Relaxed structures from a DFT study of these cases:
- the reaction Al(Me2amd)2* + F* + H(Me2amd)(g) → Al(Me2amd)3* + HF(g) (Me2amd = N,N'-dimethylacetamidinate) at a top Al atom (originally bonded to 3 O and 3 F) on fluorinated α-Al2O3(0001), with 15.3 F per nm²
- the reaction Al(Me2amd)3* → Al vacancy + Al(Me2amd)3(g) (Me2amd = N,N'-dimethylacetamidinate) at a top Al atom (originally bonded to 3 O and 3 F) on fluorinated α-Al2O3(0001), with 15.3 F per nm²
- the reaction Al* + 3 F* → Al vacancy + AlF3(g) at a top Al atom (originally bonded to 3 O and 3 F) on fluorinated α-Al2O3(0001), with 15.3 F per nm²
- the reaction Al* + 3 F* + 3 H(Me2amd)(g) → Al vacancy + Al(Me2amd)3(g) + 3 HF(g) (Me2amd = N,N'-dimethylacetamidinate) at a top Al atom (originally bonded to 3 O and 3 F) on fluorinated α-Al2O3(0001), with 15.3 F per nm²
- a top Al atom (originally bonded to 3 O and 3 F) carrying 2 Me2amd (the surface has 2 F fewer; Me2amd = N,N'-dimethylacetamidinate) on fluorinated α-Al2O3(0001), with 15.3 F per nm²
- a top Al atom (originally bonded to 3 O and 3 F) carrying 3 Me2amd (the surface has 3 F fewer; Me2amd = N,N'-dimethylacetamidinate) on fluorinated α-Al2O3(0001), with 15.3 F per nm²

They can include metastable forms and reference structures, such as a clean host or a free molecule. Learned potentials proposed many of the starting structures, and made any amorphous part.

A slab (Al42C12F39H27N6O42), relaxed in r2SCAN+rVV10 with the first 28 atoms held:
168
Lattice="12.5758 0 0 -6.2879 10.891 0 0 0 25" pbc="T T F"
F 10.91 0.639 6
F 1.387 1.123 6
F 3.873 1.349 6
F 6.419 2.195 6
F 9.472 2.679 6
F -0.618 2.905 6
F 1.928 3.751 6
F 4.981 4.235 6
F 7.466 4.461 6
F -2.563 5.307 6
F 0.489 5.791 6
F 2.975 6.017 6
F 5.521 6.863 6
F -4.002 7.347 6
F -1.516 7.573 6
F 1.03 8.419 6
F 4.082 8.903 6
F 6.568 9.129 6
F -3.462 9.975 6
F -0.409 10.459 6
F 2.077 10.684 6
Al 5.391 1.038 6.824
Al 0.899 2.593 6.824
Al 8.984 4.149 6.824
Al 4.492 5.705 6.824
Al 0.001 7.261 6.824
Al -4.491 8.817 6.824
Al 3.594 10.373 6.824
Al 6.289 3.63 7.143
Al 1.798 5.186 7.147
Al -2.694 6.742 7.147
Al 0.899 9.854 7.147
Al 2.672 0.511 7.162
Al 10.799 2.058 7.162
Al 5.395 8.323 7.163
O 9.576 0.933 8.045
O 2.31 2.132 8.046
O 6.981 7.826 8.046
O 4.278 0.076 8.073
O 6.768 0.552 8.069
O -0.199 1.635 8.086
O 5.121 2.483 8.063
O 7.866 3.194 8.063
O 10.372 3.666 8.072
O 0.632 4.049 8.063
O 3.384 4.755 8.07
O 5.878 5.215 8.063
O 8.714 5.585 8.069
O -1.109 6.298 8.075
O 1.39 6.781 8.076
O 4.216 7.149 8.073
O -3.096 8.321 8.063
O -0.278 8.704 8.075
O 2.467 9.413 8.063
O 4.973 9.9 8.086
O -4.771 10.247 8.086
Al 8.074 1.56 8.868
Al 3.603 3.12 8.867
Al -0.887 4.659 8.871
Al 7.189 6.211 8.866
Al 2.697 7.793 8.873
Al -1.807 9.33 8.87
Al 0.001 0 9.132
Al 5.402 1.038 9.411
Al 0.92 2.576 9.404
Al 8.977 4.157 9.41
Al 4.488 5.697 9.412
Al 0.002 7.26 9.434
Al -4.516 8.806 9.403
Al 3.598 10.4 9.405
O 8.339 0.115 10.239
O 11.129 0.506 10.216
O 1.163 1.002 10.217
O 3.895 1.682 10.228
O 6.694 2.038 10.243
O 9.172 2.531 10.226
O -0.599 3.211 10.23
O 2.219 3.611 10.24
O 4.707 4.075 10.245
O 7.463 4.777 10.243
O 5.799 6.68 10.229
O 8.308 7.164 10.24
O 3.807 8.766 10.232
O 6.578 9.383 10.218
O -3.206 9.805 10.231
O -2.281 5.113 10.27
O 0.223 5.631 10.262
O 3.002 6.359 10.274
O -1.521 7.884 10.261
O 1.301 8.267 10.263
O -0.719 10.31 10.273
Al 2.667 0.566 10.99
Al 10.754 2.026 10.997
Al 5.443 8.305 10.996
Al 6.287 3.628 11.155
Al 1.821 5.203 11.167
Al -2.691 6.713 11.162
Al 0.874 9.866 11.168
Al 8.099 1.551 11.473
Al 3.584 3.104 11.473
Al -0.871 4.621 11.474
Al 7.184 6.231 11.468
Al 2.722 7.825 11.479
Al -1.847 9.335 11.474
F 7.063 0.419 12.33
F 9.655 1.23 12.265
F 2.532 1.913 12.273
F 5.1 2.791 12.312
F 7.604 3.022 12.306
F -1.738 3.32 12.319
F 0.652 4.364 12.323
F 3.119 4.565 12.331
F 6.158 5.076 12.313
F 8.684 5.906 12.331
F -1.402 6.066 12.337
F 1.739 6.643 12.344
F 4.286 7.736 12.33
F 6.685 7.737 12.273
F -2.83 8.144 12.322
F -0.337 9.077 12.344
F 2.181 9.271 12.323
F -2.554 10.732 12.327
H 5.414 10.312 12.743
H -0.021 0.963 12.787
H -5.389 10.339 12.818
C 6.28 10.831 13.199
H -4.706 8.672 14.192
H 9.102 3.496 14.349
H -3.585 9.976 14.564
N 6.203 10.857 14.612
H -1.918 4.938 14.742
H 8.633 1.847 14.763
H -0.142 4.928 14.768
H 3.548 9.114 14.77
C -4.391 9.361 14.974
C 9.203 2.712 15.107
N 10.564 2.31 15.328
H 1.752 3.356 15.288
C -1.042 4.632 15.312
H 2.022 9.832 15.283
C -5.522 10.231 15.424
C -1.026 3.16 15.582
C 2.989 9.451 15.644
H -3.985 8.787 15.805
H 8.718 3.072 16.027
N -0.002 2.528 16.142
Al 11.564 0.819 16.172
C 1.303 3.117 16.263
H -1.035 5.181 16.257
H 2.783 8.567 16.263
N 3.762 10.446 16.331
N -5.806 10.511 16.683
H 1.964 2.406 16.761
H 1.301 4.04 16.858
C 9.739 0.022 17.532
H 1.343 10.679 17.746
H 7.425 8.862 17.842
C -5.111 9.958 17.811
N 10.622 0.933 17.921
H -4.054 10.252 17.85
C 2.254 10.468 18.311
H 2.286 9.388 18.467
H -5.587 10.326 18.72
C 10.502 1.701 19.129
H 9.577 2.293 19.174
H -1.24 2.402 19.176
H 8.478 0.069 19.278
H 10.542 1.084 20.036

A slab (Al42C12F39H27N6O42), relaxed in r2SCAN+rVV10 with the first 28 atoms held:
168
Lattice="12.5758 0 0 -6.2879 10.891 0 0 0 25" pbc="T T F"
F 10.91 0.639 6
F 1.387 1.123 6
F 3.873 1.349 6
F 6.419 2.195 6
F 9.472 2.679 6
F -0.618 2.905 6
F 1.928 3.751 6
F 4.981 4.235 6
F 7.466 4.461 6
F -2.563 5.307 6
F 0.489 5.791 6
F 2.975 6.017 6
F 5.521 6.863 6
F -4.002 7.347 6
F -1.516 7.573 6
F 1.03 8.419 6
F 4.082 8.903 6
F 6.568 9.129 6
F -3.462 9.975 6
F -0.409 10.459 6
F 2.077 10.684 6
Al 5.391 1.038 6.824
Al 0.899 2.593 6.824
Al 8.984 4.149 6.824
Al 4.492 5.705 6.824
Al 0.001 7.261 6.824
Al -4.491 8.817 6.824
Al 3.594 10.373 6.824
Al 6.29 3.631 7.143
Al 1.797 5.187 7.148
Al -2.694 6.741 7.148
Al 0.899 9.855 7.147
Al 2.671 0.51 7.162
Al 10.799 2.058 7.164
Al 5.395 8.323 7.162
O 9.576 0.933 8.043
O 2.309 2.131 8.046
O 6.979 7.827 8.048
O 4.278 0.077 8.071
O 6.769 0.554 8.069
O -0.199 1.636 8.088
O 5.122 2.484 8.061
O 7.867 3.194 8.063
O 10.373 3.667 8.073
O 0.63 4.048 8.066
O 3.383 4.754 8.07
O 5.878 5.215 8.063
O 8.715 5.585 8.069
O -1.108 6.298 8.076
O 1.39 6.78 8.076
O 4.215 7.148 8.073
O -3.097 8.321 8.062
O -0.278 8.704 8.074
O 2.467 9.412 8.062
O 4.973 9.899 8.086
O -4.773 10.247 8.088
Al 8.079 1.562 8.87
Al 3.603 3.119 8.861
Al -0.888 4.66 8.876
Al 7.191 6.21 8.867
Al 2.696 7.793 8.872
Al -1.807 9.33 8.869
Al 12.572 0.002 9.134
Al 5.407 1.039 9.407
Al 0.916 2.578 9.408
Al 8.981 4.154 9.414
Al 4.486 5.696 9.41
Al 0 7.26 9.434
Al -4.519 8.808 9.404
Al 3.596 10.401 9.403
O 8.337 0.116 10.234
O 11.124 0.504 10.215
O 1.163 1.001 10.219
O 3.9 1.686 10.22
O 6.695 2.044 10.242
O 9.177 2.529 10.228
O -0.599 3.21 10.243
O 2.219 3.613 10.239
O 4.71 4.077 10.245
O 7.465 4.779 10.245
O 5.798 6.677 10.228
O 8.306 7.166 10.239
O 3.806 8.765 10.227
O 6.576 9.388 10.229
O -3.205 9.806 10.226
O -2.28 5.118 10.268
O 0.222 5.631 10.265
O 3.003 6.359 10.276
O -1.523 7.885 10.26
O 1.3 8.266 10.26
O -0.722 10.31 10.268
Al 2.676 0.566 10.974
Al 10.762 2.018 11.023
Al 5.442 8.296 10.986
Al 6.292 3.632 11.154
Al 1.818 5.205 11.168
Al -2.692 6.716 11.165
Al 0.872 9.866 11.16
Al 8.098 1.552 11.473
Al 3.588 3.11 11.463
Al -0.88 4.624 11.481
Al 7.186 6.238 11.472
Al 2.721 7.83 11.479
Al -1.85 9.334 11.474
F 7.041 0.422 12.307
F 9.642 1.237 12.268
F 2.538 1.913 12.255
F 5.1 2.794 12.312
F 7.607 3.025 12.31
F -1.765 3.344 12.33
F 0.646 4.368 12.33
F 3.115 4.561 12.334
F 6.16 5.078 12.316
F 8.684 5.908 12.328
F -1.403 6.073 12.339
F 1.744 6.646 12.345
F 6.68 7.747 12.27
F 4.287 7.755 12.33
F -2.836 8.148 12.321
F -0.338 9.076 12.34
F 2.18 9.279 12.314
F -2.563 10.732 12.325
H -0.198 1.355 12.628
H 5.253 10.697 12.905
H 0.674 0.01 13.335
C 12.261 0.502 13.34
H 1.314 2.845 14.293
H 6.232 1.342 14.429
N 11.82 0.896 14.63
H 8.816 4.184 14.557
H 2.006 1.3 14.746
H 0.589 10.119 14.673
H 6.698 3.001 14.846
H 2.001 9.134 15.049
C 6.784 1.956 15.138
C 1.375 2.116 15.104
N 8.65 0.279 15.176
C 8.216 1.536 15.247
C 1.471 10.049 15.318
C 0.01 1.62 15.451
N 9.218 2.352 15.54
C 9.115 3.786 15.535
H 5.702 8.767 15.482
H 10.095 4.203 15.77
Al 10.366 0.816 16.033
H 1.857 2.586 15.958
H 6.309 1.838 16.117
H 8.407 4.168 16.283
H 1.117 9.929 16.354
H 4.593 7.818 16.473
C 5.251 8.698 16.473
N -0.611 1.833 16.592
N 4.55 9.92 16.747
H 6.063 8.5 17.186
H 0.179 3.605 17.444
C -0.055 2.563 17.696
N 9.638 0.463 17.869
C 3.856 10.129 17.858
H 0.859 2.104 18.093
H -0.789 2.575 18.502
H 8.397 1.942 18.589
H 2.959 8.333 18.575
H 7.793 0.317 18.913
C 8.704 0.929 18.855
C 3.658 9.097 18.924
H 4.599 8.591 19.147
H 3.261 9.532 19.839
H 9.131 0.976 19.866

A slab (Al42C12F39H27N6O42), relaxed in r2SCAN+rVV10 with the first 28 atoms held:
168
Lattice="12.5758 0 0 -6.2879 10.891 0 0 0 25" pbc="T T F"
F 10.91 0.639 6
F 1.387 1.123 6
F 3.873 1.349 6
F 6.419 2.195 6
F 9.472 2.679 6
F -0.618 2.905 6
F 1.928 3.751 6
F 4.981 4.235 6
F 7.466 4.461 6
F -2.563 5.307 6
F 0.489 5.791 6
F 2.975 6.017 6
F 5.521 6.863 6
F -4.002 7.347 6
F -1.516 7.573 6
F 1.03 8.419 6
F 4.082 8.903 6
F 6.568 9.129 6
F -3.462 9.975 6
F -0.409 10.459 6
F 2.077 10.684 6
Al 5.391 1.038 6.824
Al 0.899 2.593 6.824
Al 8.984 4.149 6.824
Al 4.492 5.705 6.824
Al 0.001 7.261 6.824
Al -4.491 8.817 6.824
Al 3.594 10.373 6.824
Al 6.29 3.63 7.142
Al 1.797 5.187 7.148
Al -2.694 6.741 7.147
Al 0.899 9.855 7.147
Al 2.671 0.51 7.162
Al 10.799 2.058 7.164
Al 5.395 8.323 7.162
O 9.577 0.933 8.043
O 2.308 2.131 8.046
O 6.979 7.827 8.048
O 4.278 0.077 8.07
O 6.769 0.554 8.069
O -0.199 1.636 8.089
O 5.122 2.484 8.061
O 7.867 3.194 8.063
O 10.373 3.667 8.073
O 0.63 4.048 8.066
O 3.383 4.754 8.069
O 5.878 5.215 8.063
O 8.715 5.585 8.069
O -1.108 6.298 8.075
O 1.39 6.78 8.076
O 4.215 7.148 8.073
O -3.097 8.321 8.062
O -0.278 8.704 8.074
O 2.467 9.413 8.062
O 4.974 9.899 8.087
O -4.773 10.247 8.088
Al 8.079 1.562 8.87
Al 3.603 3.119 8.86
Al -0.889 4.66 8.875
Al 7.191 6.21 8.866
Al 2.696 7.794 8.872
Al -1.807 9.33 8.868
Al 12.572 0.002 9.136
Al 5.408 1.039 9.406
Al 0.915 2.577 9.409
Al 8.981 4.153 9.414
Al 4.485 5.696 9.409
Al 0 7.259 9.433
Al -4.519 8.807 9.404
Al 3.597 10.402 9.404
O 8.337 0.115 10.234
O 11.125 0.503 10.219
O 1.164 1 10.221
O 3.901 1.686 10.219
O 6.695 2.043 10.242
O 9.177 2.529 10.228
O -0.599 3.21 10.244
O 2.219 3.612 10.239
O 4.709 4.077 10.244
O 7.465 4.779 10.244
O 5.798 6.675 10.228
O 8.305 7.166 10.239
O 3.806 8.764 10.226
O 6.576 9.388 10.229
O -3.205 9.805 10.225
O -2.28 5.12 10.266
O 0.222 5.631 10.264
O 3.002 6.358 10.276
O -1.523 7.885 10.259
O 1.3 8.266 10.259
O -0.722 10.309 10.267
Al 2.679 0.564 10.97
Al 10.762 2.019 11.027
Al 5.441 8.294 10.984
Al 6.292 3.632 11.152
Al 1.816 5.204 11.169
Al -2.692 6.716 11.164
Al 0.872 9.866 11.159
Al 8.098 1.551 11.475
Al 3.589 3.111 11.461
Al -0.881 4.625 11.481
Al 7.186 6.238 11.473
Al 2.721 7.829 11.478
Al -1.85 9.333 11.472
F 7.041 0.419 12.307
F 9.641 1.235 12.269
F 2.542 1.911 12.255
F 5.099 2.795 12.31
F 7.603 3.023 12.311
F -1.779 3.354 12.325
F 0.644 4.368 12.329
F 3.115 4.561 12.333
F 6.16 5.078 12.315
F 8.684 5.908 12.328
F -1.402 6.076 12.337
F 1.743 6.646 12.346
F 6.679 7.746 12.27
F 4.286 7.755 12.329
F -2.837 8.148 12.319
F -0.338 9.076 12.339
F 2.18 9.279 12.313
F -2.56 10.732 12.322
H -0.198 1.45 12.64
H 5.291 10.8 13.036
C -0.321 0.67 13.429
H 0.68 0.217 13.517
H 1.561 2.313 14.185
H 6.1 1.029 14.499
H 8.397 4.2 14.526
N 11.735 1.171 14.653
H 6.423 2.76 14.713
H 0.716 9.925 14.664
C 6.607 1.766 15.118
C 1.161 2.629 15.141
H 1.064 3.718 15.132
H 2.212 9.111 15.114
N 8.634 0.283 15.191
C 8.073 1.491 15.231
C 1.576 9.969 15.339
C -0.162 2.005 15.443
N 8.986 2.414 15.498
C 8.72 3.826 15.505
H 5.906 9.127 15.631
H 9.642 4.35 15.765
H 1.877 2.381 15.929
Al 10.276 1.019 16.048
H 6.164 1.726 16.119
H 7.957 4.116 16.241
H 1.202 9.837 16.367
N -0.822 2.219 16.565
C 5.472 9.066 16.63
H 4.927 8.114 16.692
N 4.63 10.209 16.839
H -0.249 4.135 17.26
H 6.307 9.011 17.343
C -0.352 3.095 17.599
N 9.566 0.666 17.892
C 3.914 10.396 17.94
H 0.62 2.788 18.008
H -1.071 3.084 18.418
H 8.166 2.033 18.536
H 3.21 8.554 18.753
C 8.592 1.082 18.86
H 7.76 0.372 18.972
C 3.827 9.404 19.057
H 4.816 9.011 19.299
H 9.019 1.244 19.86
H 3.388 9.841 19.951

A slab (Al42C12F39H27N6O42), relaxed in r2SCAN+rVV10 with the first 28 atoms held:
168
Lattice="12.5758 0 0 -6.2879 10.891 0 0 0 25" pbc="T T F"
F 10.91 0.639 6
F 1.387 1.123 6
F 3.873 1.349 6
F 6.419 2.195 6
F 9.472 2.679 6
F -0.618 2.905 6
F 1.928 3.751 6
F 4.981 4.235 6
F 7.466 4.461 6
F -2.563 5.307 6
F 0.489 5.791 6
F 2.975 6.017 6
F 5.521 6.863 6
F -4.002 7.347 6
F -1.516 7.573 6
F 1.03 8.419 6
F 4.082 8.903 6
F 6.568 9.129 6
F -3.462 9.975 6
F -0.409 10.459 6
F 2.077 10.684 6
Al 5.391 1.038 6.824
Al 0.899 2.593 6.824
Al 8.984 4.149 6.824
Al 4.492 5.705 6.824
Al 0.001 7.261 6.824
Al -4.491 8.817 6.824
Al 3.594 10.373 6.824
Al 6.288 3.631 7.143
Al 1.798 5.186 7.148
Al -2.694 6.742 7.147
Al 0.899 9.854 7.147
Al 2.672 0.511 7.163
Al 10.8 2.059 7.162
Al 5.395 8.322 7.163
O 9.578 0.934 8.046
O 2.309 2.131 8.046
O 6.979 7.827 8.048
O 4.279 0.076 8.071
O 6.769 0.553 8.068
O -0.201 1.635 8.086
O 5.122 2.483 8.063
O 7.866 3.194 8.062
O 10.372 3.667 8.072
O 0.631 4.049 8.062
O 3.384 4.754 8.07
O 5.878 5.215 8.064
O 8.714 5.585 8.07
O -1.109 6.298 8.075
O 1.39 6.782 8.075
O 4.217 7.149 8.073
O -3.097 8.32 8.063
O -0.278 8.704 8.075
O 2.468 9.413 8.063
O 4.974 9.9 8.088
O -4.772 10.245 8.086
Al 8.074 1.561 8.861
Al 3.603 3.119 8.873
Al -0.886 4.661 8.873
Al 7.188 6.211 8.868
Al 2.698 7.792 8.872
Al -1.809 9.33 8.87
Al 0.001 0 9.132
Al 5.401 1.039 9.409
Al 0.922 2.576 9.405
Al 8.978 4.161 9.41
Al 4.486 5.693 9.412
Al 0.001 7.261 9.433
Al -4.517 8.806 9.406
Al 3.599 10.399 9.404
O 8.338 0.116 10.235
O 11.13 0.502 10.224
O 1.159 0.997 10.215
O 3.897 1.685 10.222
O 6.694 2.04 10.245
O 9.172 2.532 10.222
O -0.597 3.213 10.229
O 2.219 3.613 10.236
O 4.707 4.074 10.247
O 7.463 4.775 10.247
O 5.798 6.675 10.229
O 8.307 7.162 10.24
O 3.808 8.766 10.231
O 6.577 9.385 10.228
O -3.206 9.804 10.226
O -2.279 5.114 10.271
O 0.222 5.633 10.26
O 3.002 6.363 10.271
O -1.52 7.884 10.262
O 1.302 8.269 10.262
O -0.716 10.31 10.267
Al 2.669 0.567 10.984
Al 10.757 2.032 10.981
Al 5.443 8.295 10.989
Al 6.284 3.63 11.156
Al 1.82 5.205 11.168
Al -2.69 6.713 11.166
Al 0.873 9.865 11.162
Al 8.096 1.553 11.461
Al 3.572 3.101 11.484
Al -0.865 4.623 11.481
Al 7.186 6.233 11.473
Al 2.723 7.827 11.479
Al -1.849 9.335 11.472
F 2.507 1.905 12.243
F 7.066 0.421 12.328
F 9.656 1.228 12.253
F 5.098 2.789 12.313
F 7.607 3.015 12.317
F -1.743 3.317 12.313
F 0.656 4.371 12.32
F 3.124 4.578 12.317
F 6.16 5.074 12.318
F 8.685 5.904 12.331
F -1.403 6.064 12.342
F 1.741 6.65 12.343
F 4.288 7.748 12.33
F 6.683 7.741 12.273
F -2.832 8.145 12.322
F -0.336 9.083 12.344
F 2.183 9.277 12.322
F -2.537 10.745 12.304
H 4.922 10.452 13.522
H 6.456 9.804 14.117
H 5.587 0.761 14.363
C 5.638 10.485 14.356
N -0.105 0.913 14.564
H 9.762 2.803 14.571
H 4.486 4.193 14.608
H 9.777 1.036 14.74
H -1.975 9.865 14.726
H -3.665 9.369 14.765
C -0.861 1.973 14.878
H -1.38 4.673 14.892
H 5.709 2.393 15.036
N 2.903 0.517 15.078
C 5.224 1.427 15.147
C 3.737 1.546 15.083
C 10.235 1.962 15.078
N 3.059 2.695 15.069
N -0.096 3.017 15.144
H 2.903 4.751 15.149
C -2.937 10.048 15.216
H 5.123 10.076 15.236
C 3.662 3.985 15.3
Al 1.41 1.797 15.485
C -0.637 4.273 15.594
H 0.174 4.992 15.681
H 5.518 0.992 16.106
H 10.041 2.08 16.148
H 4.027 4.09 16.328
H -2.827 9.753 16.268
H -1.111 4.199 16.581
H -5.406 10.226 16.877
N 1.152 1.35 17.29
N 1.569 3.533 17.712
C -5.365 10.888 17.744
H 1.902 5.557 17.988
C 1.256 2.369 18.185
H 6.263 10.766 18.286
H -4.567 10.507 18.397
C 1.631 4.681 18.582
H 0.675 4.913 19.074
H 2.388 4.592 19.375
C 0.992 2.068 19.64
H -0.025 1.69 19.775
H 1.665 1.287 20.002
H 1.118 2.948 20.263

A molecule (AlC12H27N6), relaxed in r2SCAN+rVV10:
46
AlC12H27N6
Al -0.001 -0.001 0.001
N 0.619 1.517 1.128
C 1.627 2.531 1.255
C -0.249 1.208 2.08
C -0.427 1.942 3.372
N -0.961 0.144 1.736
C -2.069 -0.337 2.509
H 2.233 2.528 0.348
H 2.307 2.359 2.101
H 1.211 3.541 1.366
H -1.452 2.312 3.453
H -0.268 1.266 4.215
H 0.257 2.782 3.461
H -2.883 0.396 2.597
H -1.784 -0.629 3.53
H -2.48 -1.22 2.02
N 1.529 -0.094 -1.266
C 2.017 0.322 -2.549
C 2.118 -1.035 -0.54
C 3.427 -1.663 -0.901
N 1.384 -1.332 0.523
C 1.815 -2.2 1.582
H 3.04 0.72 -2.509
H 2.012 -0.487 -3.293
H 1.371 1.114 -2.928
H 3.351 -2.15 -1.876
H 3.743 -2.398 -0.166
H 4.201 -0.897 -0.99
H 1.032 -2.232 2.34
H 1.989 -3.232 1.248
H 2.733 -1.854 2.077
N -1.308 0.961 -1.147
C -1.836 2.244 -1.506
C -1.861 -0.181 -1.533
C -3.014 -0.264 -2.482
N -1.254 -1.211 -0.961
C -1.531 -2.584 -1.274
H -1.856 2.412 -2.591
H -2.858 2.407 -1.135
H -1.206 3.018 -1.066
H -3.866 0.292 -2.084
H -3.32 -1.291 -2.664
H -2.752 0.201 -3.435
H -0.845 -3.212 -0.704
H -2.552 -2.889 -1.006
H -1.384 -2.822 -2.336
